Relaxed surfaces of Ca3Al2Si3O12 (Ia-3d)

Miller indices refer to the conventional cell with roughly a = 11.8 Å. A slab's termination, or an adsorbate's site, needn't be the most stable one. Unless it was free, the lattice is the bulk crystal's, which may come from another functional.

A (100) slab (16 Al, 24 Ca, 96 O and 24 Si atoms), relaxed in r2SCAN:
160
Lattice="11.8456 0 0 0 11.8456 0 0 0 26.8656" pbc="T T F"
O 5.494 1.509 7.278
O 6.352 4.414 7.278
Ca 0 2.961 7.508
O 11.264 0.809 7.797
O 0.581 5.114 7.797
Si 5.923 2.961 7.86
O 6.871 6.834 8.08
O 4.975 10.934 8.08
O 2.501 7.006 8.411
O 9.344 10.763 8.411
Si 4.674 0.562 8.475
O 3.2 1.263 8.486
O 8.646 4.66 8.486
Si 7.172 5.361 8.475
O 7.217 2.504 8.745
O 4.628 3.419 8.745
Ca 4.612 6.092 8.772
Ca 7.233 11.676 8.772
Ca 1.394 0.034 8.859
Si 10.316 0.138 8.927
Si 1.529 5.785 8.927
Ca 10.451 5.889 8.859
O 10.042 7.971 8.947
O 1.804 9.797 8.947
Al 2.926 8.549 9.199
Al 8.92 9.219 9.199
Al 2.992 2.89 9.301
Al 8.854 3.033 9.301
O 1.173 2.494 9.413
O 10.673 3.428 9.413
O 4.668 8.353 9.417
O 7.178 9.416 9.417
O 9.237 1.238 9.492
O 2.608 4.684 9.492
O 5.462 0.755 9.99
O 6.383 5.168 9.99
O 0.508 6.381 10.085
O 11.338 11.388 10.085
Ca 0 8.884 10.154
Si 5.923 8.884 10.308
Si 0 2.961 10.47
Ca 5.923 2.961 10.646
O 3.509 2.487 10.948
O 8.337 3.436 10.948
O 2.415 8.292 10.902
O 9.43 9.476 10.902
O 1.809 0.432 11.366
O 10.036 5.491 11.366
O 4.166 6.323 11.423
O 6.483 7.699 11.358
O 5.363 10.069 11.358
O 7.68 11.445 11.423
O 11.309 1.798 11.485
O 0.536 4.124 11.485
Al 0.019 5.932 11.873
Al 5.957 5.932 11.857
Al 5.889 11.836 11.857
Al 11.827 11.836 11.873
Si 2.943 1.417 12.034
Ca 8.841 1.504 12.018
Ca 3.004 4.419 12.018
Si 8.903 4.506 12.034
Si 3.017 7.326 12.046
Ca 8.954 7.479 11.957
Ca 2.891 10.289 11.957
Si 8.829 10.442 12.046
O 11.345 7.703 12.283
O 0.501 10.066 12.283
O 4.131 0.383 12.496
O 6.41 1.773 12.519
O 5.435 4.15 12.519
O 7.715 5.54 12.496
O 1.812 6.31 12.525
O 10.033 11.458 12.525
O 2.422 2.45 13.2
O 9.423 3.472 13.2
O 3.551 8.41 13.164
O 8.295 9.358 13.164
Si 0 8.884 13.307
Ca 0 2.961 13.433
Ca 5.923 8.884 13.433
Si 5.923 2.961 13.559
O 0.511 0.539 13.666
O 11.335 5.384 13.666
O 5.449 6.512 13.701
O 6.397 11.256 13.701
O 8.497 1.149 14.341
O 3.349 4.774 14.341
O 1.189 8.397 14.347
O 10.657 9.372 14.347
O 9.267 7.092 14.369
O 2.579 10.676 14.369
O 4.741 2.461 14.583
O 7.104 3.462 14.583
Si 1.545 0.019 14.831
Si 10.301 5.904 14.831
Ca 1.457 5.966 14.847
Si 4.365 5.978 14.82
Si 7.481 11.79 14.82
Ca 10.388 11.803 14.847
Ca 4.518 0.07 14.908
Ca 7.328 5.853 14.908
Al 8.875 2.943 14.993
Al 2.971 2.98 14.993
Al 8.874 8.85 15.008
Al 2.971 8.918 15.008
O 10.682 2.425 15.38
O 1.163 3.497 15.38
O 3.362 7.127 15.443
O 8.484 10.641 15.443
O 2.53 1.152 15.499
O 9.316 4.771 15.499
O 7.108 8.324 15.508
O 4.738 9.444 15.508
O 11.371 6.47 15.918
O 0.475 11.298 15.918
O 6.515 0.546 15.963
O 5.331 5.377 15.963
Ca 0 8.884 16.22
Si 0 2.961 16.396
Si 5.923 8.884 16.558
Ca 5.923 2.961 16.711
O 8.426 2.454 16.78
O 3.419 3.469 16.78
O 9.639 8.424 16.875
O 2.207 9.344 16.875
O 10.123 0.353 17.373
O 1.723 5.57 17.373
O 5.391 7.629 17.449
O 6.454 10.139 17.449
O 0.467 1.788 17.453
O 11.379 4.134 17.453
Al 11.774 5.953 17.564
Al 0.072 11.815 17.564
Al 6.258 0.036 17.667
Al 5.588 5.887 17.667
O 5.01 1.158 17.919
Si 9.022 1.432 17.939
Si 2.824 4.491 17.939
O 6.836 4.765 17.919
Ca 2.927 1.567 18.007
Ca 8.918 4.356 18.007
O 0.458 7.59 18.121
Ca 3.131 7.574 18.093
Ca 8.715 10.195 18.093
O 11.388 10.179 18.121
O 10.147 6.161 18.379
Si 9.446 7.635 18.391
Si 2.399 10.133 18.391
O 1.698 11.607 18.379
O 7.801 0.46 18.455
O 4.044 5.463 18.455
O 7.972 7.936 18.786
O 3.873 9.832 18.786
Si 0 8.884 19.005
O 9.693 2.38 19.069
O 2.153 3.543 19.069
Ca 0 2.961 19.358
O 10.393 8.455 19.588
O 1.453 9.313 19.588

A (100) slab with Al2Ca5SiO10 beyond the crystal's formula (16 Al, 26 Ca, 94 O and 22 Si atoms), relaxed in r2SCAN:
158
Lattice="11.8456 0 0 0 11.8456 0 0 0 26.8656" pbc="T T F"
Ca 5.888 3.129 7.503
Ca 0.102 8.855 7.527
O 8.028 2.355 7.725
O 3.677 3.561 7.737
O 2.314 9.454 7.845
O 9.65 8.361 7.871
O 9.958 0.384 8.469
O 0.631 1.503 8.497
O 1.849 5.548 8.5
O 7.765 6.355 8.481
O 4.275 11.357 8.508
O 11.171 4.427 8.595
Ca 2.78 1.554 8.714
O 5.351 7.614 8.702
Si 8.704 1.385 8.825
Ca 9 4.405 8.855
Si 3.038 4.486 8.922
Ca 3.133 7.447 8.9
Si 8.937 7.395 8.986
Ca 9.08 10.272 9.005
Si 2.979 10.373 9.009
Al 11.76 0.107 9.178
O 7.471 0.202 9.204
Al 0.116 5.837 9.212
Al 6.054 6.104 9.221
O 11.421 10.097 9.345
Al 5.67 0.218 9.357
O 5.356 1.936 9.379
O 6.459 4.219 9.386
O 0.508 7.707 9.378
O 4.218 5.462 9.524
O 1.867 11.406 9.59
O 10.069 6.437 9.652
O 9.231 2.377 10.046
Ca 0.013 2.962 10.085
O 2.481 3.406 10.068
O 8.289 8.477 10.118
O 3.539 9.351 10.186
Ca 5.882 8.833 10.438
Si 0.032 8.893 10.439
Si 5.92 3.08 10.456
O 11.344 0.546 10.857
O 0.528 5.369 10.884
O 6.436 6.503 10.927
O 5.471 11.296 10.913
O 3.479 1.179 11.415
O 7.044 2.399 11.436
O 8.419 4.726 11.413
O 2.542 7.106 11.433
O 10.677 8.425 11.446
O 9.315 10.682 11.386
O 4.767 3.564 11.497
O 1.184 9.415 11.471
Al 8.875 2.927 11.848
Ca 1.49 0.043 11.931
Al 2.954 2.976 11.873
Ca 10.394 5.861 11.927
Al 8.868 8.867 11.939
Si 1.536 5.944 12.015
Ca 4.471 5.947 11.985
Si 7.459 5.902 12.039
Al 2.979 8.887 11.956
Si 10.332 11.831 11.995
Si 4.419 0.022 12.07
Ca 7.393 11.77 12.058
O 1.188 2.432 12.317
O 10.662 3.431 12.284
O 9.285 1.149 12.491
O 2.552 4.754 12.507
O 8.496 7.085 12.515
O 4.763 8.388 12.477
O 7.1 9.396 12.463
O 3.402 10.687 12.548
O 0.467 6.49 13.143
O 11.367 11.291 13.146
O 5.489 0.54 13.197
O 6.413 5.371 13.185
Si 0 2.948 13.329
Ca 5.922 2.963 13.433
Ca 0 8.884 13.433
Si 5.937 8.884 13.536
O 3.514 2.471 13.681
O 8.344 3.395 13.669
O 2.394 8.417 13.723
O 9.439 9.363 13.72
O 10.043 5.483 14.318
O 1.799 0.388 14.351
O 11.333 1.784 14.403
O 0.496 4.121 14.388
O 4.13 6.332 14.359
O 7.735 11.444 14.375
O 6.452 7.696 14.548
O 5.454 10.068 14.582
Si 2.982 1.425 14.827
Ca 8.96 1.491 14.808
Si 8.863 4.465 14.795
Al 0.017 0.017 14.927
Ca 2.937 4.413 14.88
Al 11.843 5.905 14.91
Si 2.941 7.348 14.851
Ca 8.841 7.394 14.934
Ca 3.023 10.336 14.938
Si 8.899 10.398 14.871
Al 5.957 0.009 15.018
Al 5.908 5.931 14.992
O 6.485 1.84 15.429
O 5.32 4.118 15.369
O 1.778 6.343 15.432
O 11.314 7.7 15.394
O 0.459 10.052 15.419
O 4.158 0.465 15.452
O 7.705 5.405 15.451
O 10.048 11.414 15.48
O 2.381 2.449 15.938
O 9.434 3.414 15.952
O 3.515 8.356 15.981
O 8.339 9.386 16.008
Ca 0.051 3.002 16.427
Si 5.805 2.965 16.41
Si 11.837 8.852 16.426
O 0.408 0.595 16.748
O 11.378 5.346 16.68
O 5.478 6.404 16.798
Ca 5.923 8.872 16.781
O 6.508 11.499 16.819
O 2.447 10.661 17.213
O 3.422 4.666 17.342
O 9.324 7.017 17.276
O 4.665 2.426 17.479
Al 8.666 3.214 17.508
O 6.948 3.528 17.486
O 1.177 8.376 17.488
O 10.633 9.309 17.52
Al 2.781 2.83 17.644
O 8.683 1.413 17.662
Al 3.047 8.768 17.654
Al 8.777 8.969 17.688
Si 4.398 5.846 17.944
Si 10.357 5.905 17.857
Ca 10.458 11.65 17.861
Si 1.489 11.793 17.879
Si 7.499 0.18 18.041
Ca 1.437 5.751 17.965
Ca 4.479 11.73 18.011
O 1.27 3.533 18.163
Ca 7.33 6.105 18.151
O 4.457 9.559 18.27
O 2.529 1.119 18.385
O 9.373 4.609 18.358
O 3.336 7.035 18.365
O 7.381 8.253 18.369
O 8.5 10.772 18.396
O 11.276 6.57 19.02
O 0.523 11.08 18.995
O 6.529 0.856 19.14
O 5.323 5.208 19.128
Ca 0.029 8.782 19.338
Ca 5.755 2.996 19.363

A (100) slab with Al2Ca10Si2O18 beyond the crystal's formula (38 Al, 64 Ca, 234 O and 56 Si atoms, net moment 2 μB), relaxed in r2SCAN:
392
Lattice="11.8456 0 0 0 23.6911 0 0 0 29.8269" pbc="T T F"
Ca 11.725 2.959 7.499
Ca 5.922 8.992 7.523
Ca 11.539 14.656 7.492
Ca 5.744 20.916 7.649
O 11.189 12.443 7.737
O 11.349 0.739 7.781
O 0.624 5.105 7.766
O 5.29 11.167 7.812
O 0.391 16.705 7.761
O 6.375 18.613 7.835
O 5.41 23.208 7.779
O 6.485 6.718 7.864
O 2.349 18.596 8.101
O 3.578 1.576 8.433
O 8.497 4.822 8.489
O 2.584 7.053 8.46
O 9.211 10.668 8.503
O 3.362 13.104 8.496
O 8.364 16.678 8.49
O 9.367 22.558 8.467
O 10.33 8.184 8.597
O 1.363 9.486 8.558
O 10.453 20.057 8.648
O 7.277 2.379 8.661
Ca 1.333 11.663 8.749
O 7.17 14.216 8.659
Si 1.462 17.454 8.732
Ca 7.405 0.131 8.893
Si 10.394 0.056 8.931
Si 4.468 0.173 8.918
Si 1.591 5.808 8.856
Ca 10.447 5.96 8.931
Si 10.266 11.862 8.943
Ca 7.308 12.015 8.874
Ca 10.358 17.783 8.891
Si 7.321 17.895 8.937
Ca 1.461 0.188 8.967
Si 7.446 5.991 8.97
Ca 4.557 6.166 9.021
Si 4.372 11.831 8.977
Ca 4.295 18.284 9.064
Al 8.76 3.075 9.222
Al 2.823 8.816 9.2
Al 8.901 9.004 9.249
Al 8.633 14.971 9.217
O 2.646 16.276 9.247
Al 8.992 20.874 9.239
O 2.788 4.617 9.255
O 1.092 2.476 9.395
Al 2.816 2.847 9.365
O 10.632 3.504 9.391
O 4.694 8.462 9.359
O 7.065 9.39 9.386
O 0.934 14.15 9.384
Al 2.654 14.511 9.351
O 10.495 15.284 9.415
O 7.188 21.342 9.416
O 3.307 22.87 9.409
O 9.415 1.232 9.53
O 9.288 13.038 9.528
O 4.847 20.37 9.509
O 8.417 7.136 9.644
O 3.344 10.698 9.558
O 8.382 19.013 9.563
O 0.521 18.035 10.018
O 6.369 5.359 10.097
O 0.598 6.312 10.081
O 11.34 11.316 10.098
O 5.4 12.386 10.142
O 6.261 17.277 10.087
O 11.483 23.152 10.058
O 5.49 0.615 10.153
Ca 11.82 8.89 10.196
Ca 0.186 20.532 10.232
Ca 5.888 14.836 10.321
Ca 6.003 2.91 10.351
Si 11.763 2.978 10.485
Si 5.889 8.917 10.456
Si 11.661 14.757 10.464
Si 6.023 20.799 10.498
O 3.511 2.519 10.927
O 8.347 3.479 10.915
O 2.4 8.376 10.881
O 9.415 9.389 10.91
O 3.467 14.302 10.887
O 8.23 15.323 10.919
O 2.296 20.153 10.855
O 9.477 21.254 10.914
O 1.781 0.501 11.408
O 10.111 5.464 11.422
O 4.139 6.374 11.398
O 6.397 7.723 11.45
O 7.658 11.382 11.433
O 1.729 12.328 11.432
O 0.5 15.876 11.44
O 10.05 17.29 11.405
O 4.109 18.221 11.438
O 11.293 1.796 11.487
O 0.575 4.105 11.47
O 5.353 10.061 11.485
O 11.19 13.606 11.519
O 6.5 19.603 11.531
O 5.479 21.962 11.529
O 7.745 23.286 11.451
Ca 3.053 22.12 11.627
Al 0.055 5.914 11.924
Al 5.959 5.915 11.936
Al 11.781 11.825 11.903
Al 5.878 11.861 11.926
Ca 8.804 13.338 11.945
Al 0.024 17.714 11.872
Al 5.912 17.803 11.914
Al 0.016 23.63 11.93
Al 5.952 0.028 11.951
Ca 8.887 1.495 11.983
Si 8.932 4.497 12.038
Si 2.979 7.369 12.019
Ca 8.967 7.422 11.986
Ca 2.877 10.364 11.954
Si 8.827 10.408 12.035
Ca 3.017 16.293 11.997
Si 8.863 16.342 12.023
Si 2.91 19.23 11.993
Ca 8.928 19.276 11.954
Si 8.89 22.267 12.038
Si 2.957 1.424 12.061
Ca 3.067 4.438 12.097
Si 2.9 13.278 12.051
O 11.366 7.693 12.306
O 0.498 10.057 12.32
O 6.393 13.635 12.345
O 11.365 19.518 12.282
O 0.529 21.883 12.303
O 6.473 1.815 12.375
O 5.432 4.15 12.369
O 5.38 15.986 12.352
O 4.139 0.417 12.516
O 7.748 5.537 12.505
O 1.828 6.321 12.528
O 10.006 11.424 12.53
O 4.081 12.256 12.528
O 7.699 17.377 12.511
O 1.784 18.115 12.515
O 10.081 23.293 12.516
O 9.412 15.27 13.147
O 3.518 20.276 13.126
O 2.418 2.5 13.18
O 9.475 3.448 13.174
O 3.528 8.423 13.15
O 8.292 9.336 13.168
O 2.377 14.355 13.163
O 8.324 21.221 13.173
Si 0.018 20.707 13.328
Si 5.952 2.974 13.408
Si 0.003 8.877 13.35
Si 5.896 14.815 13.379
Ca 11.815 14.806 13.443
Ca 0.027 2.927 13.467
Ca 5.918 8.89 13.463
Ca 5.903 20.744 13.481
O 0.475 0.52 13.732
O 11.424 5.394 13.737
O 5.484 6.462 13.732
O 6.345 11.314 13.741
O 0.428 12.357 13.735
O 11.375 17.204 13.711
O 5.464 18.299 13.74
O 6.393 23.199 13.767
O 8.455 1.181 14.39
O 4.774 2.447 14.429
O 7.12 3.516 14.437
O 3.442 4.761 14.392
O 9.362 7.087 14.375
O 1.171 8.353 14.401
O 10.676 9.401 14.392
O 2.489 10.667 14.373
O 8.395 13.012 14.362
O 4.729 14.273 14.418
O 7.064 15.337 14.417
O 3.41 16.601 14.375
O 9.331 18.927 14.351
O 1.168 20.179 14.391
O 10.688 21.234 14.377
O 2.514 22.511 14.387
Si 7.414 0.02 14.943
Al 2.979 2.938 14.931
Al 8.914 2.958 14.933
Ca 1.494 5.921 14.924
Si 4.472 5.936 14.924
Ca 7.423 5.92 14.928
Si 10.398 5.919 14.914
Al 2.961 8.884 14.913
Al 8.884 8.884 14.913
Si 1.45 11.832 14.903
Ca 4.429 11.847 14.903
Si 7.37 11.849 14.912
Ca 10.345 11.848 14.899
Al 2.944 14.83 14.896
Al 8.854 14.81 14.894
Si 10.355 17.748 14.883
Ca 1.467 17.805 14.898
Si 4.431 17.792 14.914
Ca 7.378 17.795 14.912
Al 2.961 20.73 14.913
Al 8.884 20.73 14.913
Si 1.492 23.668 14.913
Ca 4.456 23.655 14.929
Ca 10.39 23.664 14.915
O 10.705 2.431 15.41
O 1.194 3.496 15.409
O 7.093 8.367 15.435
O 4.752 9.415 15.426
O 2.48 13.007 15.435
O 10.648 14.253 15.39
O 1.148 15.321 15.398
O 9.314 16.587 15.437
O 3.408 18.949 15.44
O 4.755 21.28 15.436
O 2.512 1.167 15.452
O 9.374 4.757 15.465
O 3.434 7.102 15.454
O 8.406 10.681 15.452
O 7.081 20.226 15.45
O 8.438 22.533 15.476
O 6.393 0.564 16.116
O 5.495 5.412 16.092
O 11.423 6.454 16.086
O 0.439 11.307 16.095
O 6.345 12.374 16.09
O 5.448 17.248 16.095
O 11.375 18.261 16.06
O 0.459 23.16 16.087
Ca 0.02 20.716 16.346
Si 0.027 2.954 16.448
Ca 5.953 2.963 16.384
Ca 0.004 8.879 16.364
Ca 5.895 14.841 16.36
Si 11.816 14.794 16.419
Si 5.92 8.891 16.477
Si 5.904 20.752 16.499
O 3.505 15.269 16.647
O 8.356 2.499 16.68
O 3.546 3.413 16.664
O 9.477 8.432 16.659
O 2.395 9.346 16.677
O 8.293 14.32 16.653
O 9.444 20.239 16.654
O 2.405 21.184 16.701
O 10.07 0.391 17.316
O 1.842 5.512 17.298
O 7.762 6.344 17.297
O 4.095 11.447 17.299
O 10.02 12.232 17.322
O 1.784 17.351 17.311
O 7.687 18.166 17.311
O 4.139 23.344 17.312
O 0.542 1.783 17.474
O 11.375 4.134 17.482
O 5.425 7.711 17.507
O 6.402 10.075 17.521
O 0.491 13.619 17.457
O 11.296 15.954 17.452
O 5.393 19.576 17.524
O 6.404 21.941 17.545
Ca 2.856 13.33 17.73
Si 8.905 1.426 17.804
Ca 2.906 1.475 17.83
Si 3.022 4.49 17.776
Si 8.942 7.36 17.792
Ca 8.802 10.347 17.841
Si 2.943 10.399 17.808
Si 8.836 13.271 17.789
Si 2.966 16.344 17.766
Ca 8.881 16.273 17.844
Si 8.879 19.192 17.789
Si 3.013 22.23 17.834
Ca 8.964 4.43 17.882
Al 0.045 5.907 17.901
Al 5.988 5.943 17.924
Ca 3.046 7.404 17.873
Al 5.867 11.854 17.903
Al 11.809 11.853 17.891
Al 11.817 17.741 17.876
Al 5.907 17.829 17.897
Ca 8.84 22.184 17.873
Al 0.011 23.656 17.913
Al 5.899 0.054 17.955
Ca 2.87 19.34 18.199
O 6.578 4.163 18.308
O 0.57 7.708 18.342
O 6.475 15.972 18.339
O 0.444 19.497 18.298
O 11.268 21.856 18.296
O 7.719 0.479 18.422
O 5.423 1.892 18.387
O 4.193 5.441 18.395
O 10.111 6.386 18.394
O 11.371 10.046 18.377
O 1.784 11.395 18.428
O 7.657 12.305 18.405
O 5.348 13.663 18.357
O 4.142 17.268 18.419
O 10.023 18.173 18.376
O 1.814 23.238 18.389
O 9.538 2.445 18.908
O 2.456 3.466 18.94
O 8.353 8.379 18.917
O 3.523 9.392 18.946
O 9.421 14.29 18.912
O 2.412 15.25 18.9
O 8.292 20.205 18.913
O 3.627 21.306 18.972
Si 6.005 14.79 19.342
Si 11.746 20.661 19.329
Si 6.107 3.011 19.363
Si 0.034 8.851 19.371
Ca 0.035 2.932 19.506
Ca 11.765 14.858 19.476
Ca 5.949 8.879 19.631
Ca 5.737 20.927 19.595
O 11.507 0.492 19.74
O 0.522 5.382 19.685
O 6.428 6.452 19.729
O 5.325 11.456 19.746
O 11.4 12.409 19.73
O 0.432 17.154 19.674
O 6.286 18.307 19.769
O 5.402 23.424 19.809
O 9.352 10.632 20.183
O 8.48 4.73 20.299
O 2.579 7.07 20.269
O 8.353 16.536 20.297
O 1.075 21.089 20.318
O 9.386 22.446 20.264
O 7.274 2.484 20.412
O 4.989 3.618 20.443
O 10.704 8.378 20.441
O 7.137 14.265 20.436
O 4.831 15.292 20.432
O 2.615 18.59 20.418
O 10.581 20.117 20.411
Al 3.269 3.257 20.476
O 1.229 9.307 20.468
Al 3.107 14.921 20.462
O 3.276 1.492 20.58
Al 9.135 2.797 20.61
Al 8.867 8.765 20.577
Al 3.099 8.953 20.627
O 3.135 13.151 20.572
Al 9.009 14.693 20.605
Al 8.776 20.586 20.588
Si 1.551 5.937 20.85
Ca 1.366 11.603 20.806
Ca 1.628 23.175 20.763
Si 7.503 5.907 20.883
Ca 7.321 11.808 20.896
Si 10.322 11.777 20.857
Si 1.455 17.595 20.909
Ca 4.461 17.581 20.86
Ca 10.363 17.637 20.934
Si 7.374 17.713 20.896
Si 10.447 23.564 20.889
Ca 7.41 23.676 20.936
Ca 10.461 5.754 20.953
Si 4.332 11.96 20.971
Si 4.461 0.314 21.095
Ca 4.589 6.106 21.077
O 10.599 3.553 21.168
O 7.439 9.585 21.23
O 10.491 15.39 21.166
O 7.315 21.403 21.179
O 9.404 1.091 21.337
O 2.56 4.665 21.331
O 8.557 7.101 21.324
O 4.559 8.282 21.269
O 9.272 12.947 21.338
O 3.339 10.715 21.367
O 2.345 16.193 21.394
O 8.401 18.902 21.359
O 3.573 22.863 21.726
O 0.633 6.601 22.015
O 11.283 11.051 21.963
O 6.42 17.029 22.046
O 0.513 18.251 22.048
O 11.394 22.846 21.992
O 5.531 1.063 22.066
O 6.579 5.325 22.09
O 5.298 12.663 22.061
Ca 0.178 20.544 22.178
Ca 6.23 3.112 22.335
Ca 0.001 8.777 22.304
Ca 6.043 14.809 22.328

A (100) slab with Al2Ca3Si3O10 beyond the crystal's formula (16 Al, 24 Ca, 94 O and 24 Si atoms), relaxed in r2SCAN:
158
Lattice="11.8456 0 0 0 11.8456 0 0 0 26.8656" pbc="T T F"
Si 5.821 2.466 7.413
Ca 0.033 2.845 7.514
O 5.455 0.648 7.678
O 6.54 6.401 7.682
O 11.263 0.651 7.799
O 0.571 5.092 7.854
O 2.545 7.024 8.423
O 4.691 3.284 8.516
O 9.353 10.533 8.505
O 3.135 1.229 8.589
O 7.18 2.382 8.569
O 8.547 4.729 8.552
Ca 4.617 5.992 8.676
O 1.373 9.471 8.718
Si 7.497 5.975 8.842
Ca 1.429 11.633 8.788
Ca 7.311 0.011 8.898
Si 4.403 0.234 8.881
Si 1.563 5.828 8.922
Si 10.327 11.837 8.944
Ca 10.484 5.705 8.968
Al 2.92 8.744 9.113
O 3.685 10.641 9.053
Al 3.025 2.891 9.247
Al 8.753 3.013 9.204
O 8.642 7.266 9.211
Al 8.587 9.085 9.282
O 1.156 2.516 9.404
O 10.616 3.374 9.363
O 6.925 9.549 9.404
O 9.248 1.144 9.455
O 2.643 4.69 9.482
O 4.653 8.247 9.457
O 6.503 5.483 10.116
O 0.484 6.437 10.081
O 11.354 11.314 10.132
O 5.412 0.554 10.181
Ca 0.086 8.909 10.345
Si 11.817 2.943 10.445
Ca 5.929 3.006 10.438
Si 5.79 8.898 10.396
O 3.531 2.503 10.923
O 8.314 3.404 10.897
O 2.425 8.404 10.875
O 9.39 9.333 10.85
O 1.796 0.448 11.401
O 10.043 5.454 11.368
O 6.486 7.775 11.423
O 7.687 11.372 11.414
O 11.282 1.787 11.473
O 0.494 4.13 11.451
O 4.157 6.366 11.459
O 5.284 10.049 11.481
Al 0.024 5.932 11.902
Al 5.954 5.974 11.873
Al 5.874 11.836 11.921
Al 11.834 11.839 11.899
Si 2.937 1.454 12.03
Ca 8.834 1.462 12
Ca 3.021 4.45 11.985
Si 8.89 4.462 12.009
Si 2.994 7.378 12.003
Ca 8.924 7.406 11.996
Ca 2.935 10.348 11.976
Si 8.841 10.373 12.02
O 6.435 1.791 12.421
O 5.443 4.158 12.412
O 11.327 7.703 12.359
O 0.498 10.055 12.376
O 4.109 0.436 12.55
O 7.735 5.506 12.518
O 1.798 6.343 12.49
O 10.03 11.393 12.502
O 2.395 2.508 13.173
O 9.429 3.434 13.169
O 3.511 8.417 13.17
O 8.318 9.315 13.155
Ca 11.843 2.964 13.433
Ca 5.916 8.891 13.433
Si 11.834 8.876 13.412
Si 5.931 2.973 13.453
O 0.454 0.566 13.692
O 11.373 5.378 13.696
O 5.492 6.489 13.711
O 6.39 11.296 13.696
O 9.301 7.072 14.348
O 2.526 10.698 14.316
O 8.464 1.164 14.375
O 3.414 4.777 14.364
O 1.17 8.372 14.444
O 4.752 2.464 14.49
O 7.104 3.48 14.506
O 10.649 9.364 14.454
Si 1.507 0.025 14.836
Si 4.434 5.966 14.846
Ca 4.459 0.026 14.89
Ca 7.4 5.883 14.87
Si 10.345 5.916 14.856
Ca 1.499 5.973 14.865
Al 2.971 8.933 14.945
Si 7.429 11.813 14.862
Ca 10.357 11.786 14.881
Al 8.875 2.938 14.964
Al 2.968 2.973 14.966
Al 8.833 8.853 14.992
O 10.676 2.468 15.415
O 1.174 3.525 15.392
O 7.032 8.321 15.442
O 4.758 9.523 15.385
O 8.44 10.65 15.407
O 2.513 1.165 15.464
O 9.353 4.764 15.498
O 3.435 7.12 15.452
O 0.458 11.276 15.943
O 6.403 0.536 15.991
O 5.474 5.417 16.015
O 11.403 6.493 15.969
Si 0.018 2.99 16.42
Ca 11.801 8.878 16.428
Ca 5.898 2.875 16.52
Si 5.909 9.017 16.469
O 3.493 3.453 16.733
O 9.324 8.304 16.749
O 2.407 9.395 16.685
O 8.37 2.478 16.785
O 10.117 0.318 17.383
O 1.817 5.559 17.411
O 6.56 10.154 17.408
O 0.446 1.806 17.462
O 11.433 4.191 17.502
O 5.258 7.882 17.461
Al 5.722 6.22 17.583
Al 0.071 11.782 17.619
Al 11.794 6.054 17.662
O 7.541 6.164 17.654
Al 6.063 0.042 17.752
O 4.166 11.122 17.812
Si 8.979 1.398 17.944
Ca 9.102 4.323 17.898
Si 2.97 4.48 17.922
Si 8.832 7.31 18.023
Ca 2.95 7.496 17.968
Si 2.727 10.404 17.985
Ca 3.174 1.532 18.078
O 5.336 1.589 18.147
Ca 8.815 10.189 18.19
O 10.077 6.259 18.314
O 0.579 7.627 18.296
O 11.523 10.116 18.349
O 1.732 11.672 18.276
O 7.783 0.417 18.442
O 4.274 5.454 18.361
O 9.715 2.391 19.011
O 2.31 3.544 19.066
O 8.406 8.267 19.183
O 2.313 9.352 19.187
Ca 0.116 2.928 19.351
Si 0.495 8.986 19.453
